Relaxed structures from a DFT study of gaseous TaClBr4; name: tetrabromochlorotantalum

They can include metastable forms and fragments. An ion may have rearranged or come apart. Learned potentials proposed many of the starting structures.

The cation of TaClBr4 (4 Br, 1 Cl and 1 Ta atoms, charge +1, doublet), relaxed in ωB97X-D3(BJ):
6
pbc="F F F"
Ta 0.227 0.038 -0.044
Cl 1.25 2.021 0.051
Br 1.58 -1.222 1.406
Br -1.813 -1.487 0.266
Br 0.652 -0.6 -2.261
Br -1.897 1.25 0.582

The anion of TaClBr4 (4 Br, 1 Cl and 1 Ta atoms, charge -1, doublet), relaxed in ωB97X-D3(BJ):
6
pbc="F F F"
Ta -0.053 0.003 -0.038
Cl -1.913 0.107 -1.402
Br -0.658 2.246 1.006
Br 0.596 -2.245 -1.046
Br 2.138 0.929 -0.726
Br -0.11 -1.039 2.207
